Relaxed surfaces of GeGa10Zn3As14 (C2)

Miller indices refer to the conventional cell with roughly a = 12.7 Å, b = 5.7 Å, c = 17.9 Å, beta = 98.1°. A slab's termination, or an adsorbate's site, needn't be the most stable one. Unless it was free, the lattice is the bulk crystal's, which may come from another functional.

A (20-1) slab with H added as an adsorbate (56 As, 40 Ga, 4 Ge, 1 H and 12 Zn atoms), relaxed in r2SCAN with the first 81 atoms held:
113
Lattice="5.6587 0 0 0 36.1967 0 0 0 26.3034" pbc="T T F"
As 3.979 6.261 5.623
As 2.135 25.202 6.147
As 4.11 2.364 6.167
As 1.414 20.778 6.166
Zn 5.586 7.753 6.33
Ga 5.262 4.431 6.569
As 1.22 16.713 6.711
Ga 2.642 22.852 6.676
As 4.023 34.638 6.717
As 1.136 12.688 7.017
As 3.94 30.667 7.026
Ga 5.275 0.468 7.085
Ga 2.479 18.77 7.059
Zn 2.396 14.708 7.445
Zn 5.225 32.656 7.472
As 4.049 26.472 7.568
As 1.543 8.679 7.715
Ga 2.47 10.935 7.831
Ga 0.245 24.847 7.846
Ga 5.183 28.805 7.795
Ga 2.957 6.625 7.866
As 1.434 4.665 8.153
As 4.468 22.818 8.215
Ga 2.905 2.673 8.308
Ga 0.142 20.787 8.29
As 1.444 0.702 8.635
As 4.31 18.844 8.637
Ge 5.644 16.786 8.811
Ge 2.815 34.884 8.811
As 4.238 14.796 9.026
As 1.409 32.894 9.026
Ga 0.039 12.81 9.251
Ga 2.869 30.909 9.251
As 4.246 10.835 9.471
As 1.416 28.934 9.471
Ga 0.022 8.84 9.689
Ga 2.851 26.939 9.689
As 4.248 6.869 9.927
As 1.419 24.967 9.927
Ga 5.644 4.875 10.143
Ga 2.815 22.973 10.143
As 4.25 2.878 10.367
As 1.421 20.976 10.367
Zn 0 0.91 10.585
Zn 2.83 19.009 10.585
As 1.403 17.029 10.793
As 4.232 35.127 10.793
Ga 2.801 15.019 11.016
Ga 5.631 33.118 11.016
As 1.415 13.033 11.251
As 4.245 31.131 11.251
Ga 2.82 11.04 11.467
Ga 5.649 29.138 11.467
As 1.416 9.051 11.689
As 4.245 27.15 11.689
Zn 2.835 7.08 11.902
Zn 0.005 25.179 11.902
As 1.416 5.109 12.115
As 4.245 23.208 12.115
Ga 2.82 3.121 12.337
Ga 5.649 21.219 12.337
As 1.415 1.128 12.553
As 4.245 19.226 12.553
Ga 5.631 17.24 12.788
Ga 2.801 35.338 12.788
As 4.232 15.23 13.011
As 1.403 33.329 13.011
Zn 0 13.25 13.218
Zn 2.83 31.348 13.218
As 4.25 11.283 13.436
As 1.421 29.381 13.436
Ga 5.644 9.286 13.661
Ga 2.815 27.384 13.661
As 4.248 7.292 13.877
As 1.419 25.39 13.877
Ga 0.022 5.32 14.114
Ga 2.851 23.419 14.114
As 4.246 3.325 14.332
As 1.416 21.423 14.332
Ga 0.039 1.35 14.553
Ga 2.869 19.449 14.553
As 1.399 17.464 14.778
As 4.243 35.562 14.764
Ge 2.84 15.494 15.033
Ge 0.019 33.588 15.036
As 1.455 13.469 15.165
As 4.284 31.576 15.166
Ga 2.909 11.493 15.495
Ga 0.075 29.598 15.494
As 1.465 9.492 15.625
As 4.263 27.607 15.649
Ga 2.389 3.496 15.898
Ga 2.897 7.448 15.922
Ga 0.127 25.652 15.934
Ga 5.293 21.355 15.96
As 4.369 23.607 16.087
As 1.297 5.592 16.213
Zn 5.233 17.645 16.35
Zn 2.428 35.687 16.349
As 1.254 1.565 16.68
Ga 5.288 13.665 16.724
Ga 2.465 31.768 16.728
As 3.942 19.631 16.793
As 4.031 15.685 17.132
As 1.194 33.782 17.148
Ga 5.281 9.718 17.166
Ga 2.435 27.826 17.235
Zn 2.748 24.511 17.479
As 4.121 11.766 17.633
As 1.278 29.888 17.64
As 4.284 7.677 17.952
As 1.141 26.004 18.182
H 3.187 8.453 18.673

A (20-1) slab (56 As, 40 Ga, 4 Ge and 12 Zn atoms), relaxed in r2SCAN with the first 81 atoms held:
112
Lattice="5.6587 0 0 0 36.1967 0 0 0 26.3034" pbc="T T F"
As 3.979 6.261 5.623
As 2.135 25.202 6.147
As 4.11 2.364 6.167
As 1.414 20.778 6.166
Zn 5.586 7.753 6.33
Ga 5.262 4.431 6.569
As 1.22 16.713 6.711
Ga 2.642 22.852 6.676
As 4.023 34.638 6.717
As 1.136 12.688 7.017
As 3.94 30.667 7.026
Ga 5.275 0.468 7.085
Ga 2.479 18.77 7.059
Zn 2.396 14.708 7.445
Zn 5.225 32.656 7.472
As 4.049 26.472 7.568
As 1.543 8.679 7.715
Ga 2.47 10.935 7.831
Ga 0.245 24.847 7.846
Ga 5.183 28.805 7.795
Ga 2.957 6.625 7.866
As 1.434 4.665 8.153
As 4.468 22.818 8.215
Ga 2.905 2.673 8.308
Ga 0.142 20.787 8.29
As 1.444 0.702 8.635
As 4.31 18.844 8.637
Ge 5.644 16.786 8.811
Ge 2.815 34.884 8.811
As 4.238 14.796 9.026
As 1.409 32.894 9.026
Ga 0.039 12.81 9.251
Ga 2.869 30.909 9.251
As 4.246 10.835 9.471
As 1.416 28.934 9.471
Ga 0.022 8.84 9.689
Ga 2.851 26.939 9.689
As 4.248 6.869 9.927
As 1.419 24.967 9.927
Ga 5.644 4.875 10.143
Ga 2.815 22.973 10.143
As 4.25 2.878 10.367
As 1.421 20.976 10.367
Zn 0 0.91 10.585
Zn 2.83 19.009 10.585
As 1.403 17.029 10.793
As 4.232 35.127 10.793
Ga 2.801 15.019 11.016
Ga 5.631 33.118 11.016
As 1.415 13.033 11.251
As 4.245 31.131 11.251
Ga 2.82 11.04 11.467
Ga 5.649 29.138 11.467
As 1.416 9.051 11.689
As 4.245 27.15 11.689
Zn 2.835 7.08 11.902
Zn 0.005 25.179 11.902
As 1.416 5.109 12.115
As 4.245 23.208 12.115
Ga 2.82 3.121 12.337
Ga 5.649 21.219 12.337
As 1.415 1.128 12.553
As 4.245 19.226 12.553
Ga 5.631 17.24 12.788
Ga 2.801 35.338 12.788
As 4.232 15.23 13.011
As 1.403 33.329 13.011
Zn 0 13.25 13.218
Zn 2.83 31.348 13.218
As 4.25 11.283 13.436
As 1.421 29.381 13.436
Ga 5.644 9.286 13.661
Ga 2.815 27.384 13.661
As 4.248 7.292 13.877
As 1.419 25.39 13.877
Ga 0.022 5.32 14.114
Ga 2.851 23.419 14.114
As 4.246 3.325 14.332
As 1.416 21.423 14.332
Ga 0.039 1.35 14.553
Ga 2.869 19.449 14.553
As 1.416 17.432 14.79
As 4.224 35.573 14.778
Ge 2.846 15.442 15.05
Ge 0.014 33.608 15.034
As 1.488 13.397 15.173
As 4.288 31.585 15.166
Ga 2.977 11.457 15.52
Ga 0.075 29.602 15.494
As 1.642 9.43 15.59
As 4.266 27.604 15.648
Ga 0.126 25.64 15.936
Ga 2.351 3.456 16.006
Ga 3.081 7.406 15.963
Ga 5.298 21.325 15.971
As 4.373 23.584 16.089
As 1.221 5.786 16.233
Zn 5.235 17.542 16.37
Zn 2.402 35.812 16.351
Ga 2.463 31.797 16.72
As 1.105 1.6 16.781
Ga 5.328 13.459 16.766
As 3.973 19.565 16.783
Ga 5.48 9.385 17.137
As 4.086 15.526 17.134
As 1.218 33.828 17.124
Ga 2.434 27.834 17.23
Zn 2.756 24.512 17.472
As 4.247 11.456 17.646
As 1.287 29.904 17.632
As 4.972 7.033 17.662
As 1.15 26.005 18.178

A (20-1) slab with O added as an adsorbate (56 As, 40 Ga, 4 Ge, 1 O and 12 Zn atoms), relaxed in r2SCAN with the first 81 atoms held:
113
Lattice="5.6587 0 0 0 36.1967 0 0 0 26.3034" pbc="T T F"
As 3.979 6.261 5.623
As 2.135 25.202 6.147
As 4.11 2.364 6.167
As 1.414 20.778 6.166
Zn 5.586 7.753 6.33
Ga 5.262 4.431 6.569
As 1.22 16.713 6.711
Ga 2.642 22.852 6.676
As 4.023 34.638 6.717
As 1.136 12.688 7.017
As 3.94 30.667 7.026
Ga 5.275 0.468 7.085
Ga 2.479 18.77 7.059
Zn 2.396 14.708 7.445
Zn 5.225 32.656 7.472
As 4.049 26.472 7.568
As 1.543 8.679 7.715
Ga 2.47 10.935 7.831
Ga 0.245 24.847 7.846
Ga 5.183 28.805 7.795
Ga 2.957 6.625 7.866
As 1.434 4.665 8.153
As 4.468 22.818 8.215
Ga 2.905 2.673 8.308
Ga 0.142 20.787 8.29
As 1.444 0.702 8.635
As 4.31 18.844 8.637
Ge 5.644 16.786 8.811
Ge 2.815 34.884 8.811
As 4.238 14.796 9.026
As 1.409 32.894 9.026
Ga 0.039 12.81 9.251
Ga 2.869 30.909 9.251
As 4.246 10.835 9.471
As 1.416 28.934 9.471
Ga 0.022 8.84 9.689
Ga 2.851 26.939 9.689
As 4.248 6.869 9.927
As 1.419 24.967 9.927
Ga 5.644 4.875 10.143
Ga 2.815 22.973 10.143
As 4.25 2.878 10.367
As 1.421 20.976 10.367
Zn 0 0.91 10.585
Zn 2.83 19.009 10.585
As 1.403 17.029 10.793
As 4.232 35.127 10.793
Ga 2.801 15.019 11.016
Ga 5.631 33.118 11.016
As 1.415 13.033 11.251
As 4.245 31.131 11.251
Ga 2.82 11.04 11.467
Ga 5.649 29.138 11.467
As 1.416 9.051 11.689
As 4.245 27.15 11.689
Zn 2.835 7.08 11.902
Zn 0.005 25.179 11.902
As 1.416 5.109 12.115
As 4.245 23.208 12.115
Ga 2.82 3.121 12.337
Ga 5.649 21.219 12.337
As 1.415 1.128 12.553
As 4.245 19.226 12.553
Ga 5.631 17.24 12.788
Ga 2.801 35.338 12.788
As 4.232 15.23 13.011
As 1.403 33.329 13.011
Zn 0 13.25 13.218
Zn 2.83 31.348 13.218
As 4.25 11.283 13.436
As 1.421 29.381 13.436
Ga 5.644 9.286 13.661
Ga 2.815 27.384 13.661
As 4.248 7.292 13.877
As 1.419 25.39 13.877
Ga 0.022 5.32 14.114
Ga 2.851 23.419 14.114
As 4.246 3.325 14.332
As 1.416 21.423 14.332
Ga 0.039 1.35 14.553
Ga 2.869 19.449 14.553
As 1.407 17.456 14.787
As 4.235 35.552 14.766
Ge 2.85 15.488 15.045
Ge 0.012 33.58 15.033
As 1.478 13.465 15.171
As 4.287 31.558 15.162
Ga 2.99 11.559 15.508
Ga 0.076 29.581 15.498
As 1.633 9.559 15.581
As 4.264 27.588 15.649
Ga 0.127 25.631 15.938
Ga 3.126 7.604 15.977
Ga 5.297 21.33 15.966
Ga 2.489 3.222 16.108
As 4.372 23.583 16.085
As 1.134 6.114 16.212
Zn 2.403 35.688 16.326
Zn 5.236 17.58 16.372
Ga 2.46 31.736 16.715
As 1.103 1.445 16.78
Ga 5.33 13.552 16.773
As 3.96 19.589 16.788
O 1.82 4.693 17.005
As 4.062 15.592 17.144
As 1.205 33.747 17.133
Ga 5.498 9.554 17.161
Ga 2.435 27.796 17.236
Zn 2.751 24.485 17.478
As 1.284 29.858 17.64
As 4.957 7.224 17.688
As 4.225 11.574 17.657
As 1.144 25.975 18.186

A (20-1) slab with O added as an adsorbate (56 As, 40 Ga, 4 Ge, 1 O and 12 Zn atoms), relaxed in r2SCAN with the first 81 atoms held:
113
Lattice="5.6587 0 0 0 36.1967 0 0 0 26.3034" pbc="T T F"
As 3.979 6.261 5.623
As 2.135 25.202 6.147
As 4.11 2.364 6.167
As 1.414 20.778 6.166
Zn 5.586 7.753 6.33
Ga 5.262 4.431 6.569
As 1.22 16.713 6.711
Ga 2.642 22.852 6.676
As 4.023 34.638 6.717
As 1.136 12.688 7.017
As 3.94 30.667 7.026
Ga 5.275 0.468 7.085
Ga 2.479 18.77 7.059
Zn 2.396 14.708 7.445
Zn 5.225 32.656 7.472
As 4.049 26.472 7.568
As 1.543 8.679 7.715
Ga 2.47 10.935 7.831
Ga 0.245 24.847 7.846
Ga 5.183 28.805 7.795
Ga 2.957 6.625 7.866
As 1.434 4.665 8.153
As 4.468 22.818 8.215
Ga 2.905 2.673 8.308
Ga 0.142 20.787 8.29
As 1.444 0.702 8.635
As 4.31 18.844 8.637
Ge 5.644 16.786 8.811
Ge 2.815 34.884 8.811
As 4.238 14.796 9.026
As 1.409 32.894 9.026
Ga 0.039 12.81 9.251
Ga 2.869 30.909 9.251
As 4.246 10.835 9.471
As 1.416 28.934 9.471
Ga 0.022 8.84 9.689
Ga 2.851 26.939 9.689
As 4.248 6.869 9.927
As 1.419 24.967 9.927
Ga 5.644 4.875 10.143
Ga 2.815 22.973 10.143
As 4.25 2.878 10.367
As 1.421 20.976 10.367
Zn 0 0.91 10.585
Zn 2.83 19.009 10.585
As 1.403 17.029 10.793
As 4.232 35.127 10.793
Ga 2.801 15.019 11.016
Ga 5.631 33.118 11.016
As 1.415 13.033 11.251
As 4.245 31.131 11.251
Ga 2.82 11.04 11.467
Ga 5.649 29.138 11.467
As 1.416 9.051 11.689
As 4.245 27.15 11.689
Zn 2.835 7.08 11.902
Zn 0.005 25.179 11.902
As 1.416 5.109 12.115
As 4.245 23.208 12.115
Ga 2.82 3.121 12.337
Ga 5.649 21.219 12.337
As 1.415 1.128 12.553
As 4.245 19.226 12.553
Ga 5.631 17.24 12.788
Ga 2.801 35.338 12.788
As 4.232 15.23 13.011
As 1.403 33.329 13.011
Zn 0 13.25 13.218
Zn 2.83 31.348 13.218
As 4.25 11.283 13.436
As 1.421 29.381 13.436
Ga 5.644 9.286 13.661
Ga 2.815 27.384 13.661
As 4.248 7.292 13.877
As 1.419 25.39 13.877
Ga 0.022 5.32 14.114
Ga 2.851 23.419 14.114
As 4.246 3.325 14.332
As 1.416 21.423 14.332
Ga 0.039 1.35 14.553
Ga 2.869 19.449 14.553
As 1.404 17.453 14.786
As 4.223 35.572 14.781
Ge 2.846 15.48 15.042
Ge 0.014 33.607 15.034
As 1.466 13.452 15.174
As 4.286 31.585 15.166
Ga 2.957 11.518 15.504
Ga 0.075 29.604 15.494
As 1.56 9.504 15.615
As 4.265 27.607 15.648
Ga 0.127 25.647 15.936
Ga 2.421 3.374 16.007
Ga 3.087 7.581 15.969
Ga 5.296 21.34 15.967
As 1.434 5.72 16.084
As 4.372 23.596 16.086
Zn 5.233 17.59 16.366
Zn 2.401 35.792 16.357
Ga 2.461 31.793 16.721
As 1.106 1.582 16.792
Ga 5.312 13.59 16.759
As 3.956 19.599 16.789
As 4.041 15.615 17.148
As 1.207 33.817 17.13
Ga 5.424 9.614 17.186
Ga 2.433 27.834 17.231
O 0.228 6.074 17.391
Zn 2.756 24.514 17.475
As 1.285 29.903 17.634
As 4.176 11.633 17.654
As 4.687 7.376 17.906
As 1.149 26.007 18.18
